Relaxed point defects in CaIn2O4 (Fd-3m)

Each is one defect in a periodic cell, named by the atoms that it adds and removes. Nearby atoms may have rearranged, and its site needn't be the most stable one. Unless it was free, the lattice is the bulk crystal's, which may come from another functional.

One O vacancy (Ca12In24O47), relaxed in r2SCAN:
83
Lattice="9.2794 4.6397 -4.6397 13.9191 0 -13.9191 13.9191 18.5588 -13.9191" pbc="T T T"
In 34.798 23.191 -30.162
O 30.278 18.437 -27.956
In 32.481 18.551 -27.842
Ca 29.011 19.713 -26.665
O 30.039 16.104 -25.637
In 27.847 16.236 -25.509
O 25.655 16.368 -25.385
O 27.721 18.437 -25.398
O 27.704 16.366 -23.322
O 25.647 18.423 -23.333
In 25.512 16.232 -23.194
In 27.834 18.551 -23.195
O 25.389 14.041 -23.07
O 23.317 16.098 -23.078
Ca 24.354 10.426 -22.04
Ca 24.367 19.719 -22.04
O 23.315 14.031 -21.013
O 25.351 16.099 -21.005
In 20.89 9.272 -20.868
In 25.509 13.909 -20.876
In 23.16 16.234 -20.872
In 20.891 18.51 -20.866
In 25.514 23.191 -20.878
O 23.079 9.131 -20.737
O 23.093 18.437 -20.724
Ca 22.055 12.735 -19.703
O 23.086 7.056 -18.671
O 21.021 9.131 -18.678
O 23.09 16.376 -18.667
O 21.033 18.437 -18.664
In 20.881 6.944 -18.556
In 20.885 16.234 -18.597
O 18.687 6.822 -18.438
O 20.744 14.031 -18.442
O 18.679 16.098 -18.44
Ca 19.718 10.426 -17.403
Ca 19.718 19.719 -17.39
O 18.689 4.764 -16.378
O 20.743 6.819 -16.372
O 18.687 14.041 -16.368
O 20.752 16.099 -16.406
In 18.552 6.953 -16.247
In 20.881 13.909 -16.248
In 18.564 16.232 -16.245
O 16.364 7.076 -16.107
O 18.421 9.144 -16.111
O 16.372 16.368 -16.102
O 18.424 18.423 -16.11
Ca 17.403 3.473 -15.098
Ca 17.385 12.747 -15.085
O 18.432 7.078 -14.054
O 18.435 16.366 -14.053
O 16.364 9.13 -14.045
In 13.927 4.619 -13.912
In 16.246 6.937 -13.913
In 18.552 9.27 -13.92
In 13.939 13.921 -13.899
In 16.248 16.236 -13.91
O 16.114 4.739 -13.79
O 14.06 6.805 -13.778
O 16.131 14.048 -13.774
O 14.064 16.112 -13.774
Ca 15.091 10.426 -12.747
O 14.049 4.739 -11.724
O 16.116 6.78 -11.722
O 14.064 14.048 -11.708
In 13.925 6.937 -11.592
O 11.731 7.076 -11.474
O 13.793 9.13 -11.474
Ca 12.753 12.747 -10.453
Ca 12.74 3.473 -10.435
O 13.784 7.078 -9.407
O 11.727 9.144 -9.417
In 11.591 6.953 -9.286
In 13.918 9.27 -9.286
O 9.401 6.822 -9.151
O 11.46 4.764 -9.149
O 9.405 4.755 -7.089
O 11.467 6.819 -7.095
In 9.282 6.944 -6.957
O 7.1 7.079 -6.819
Ca 8.121 3.454 -5.798
O 6.83 4.755 -4.515
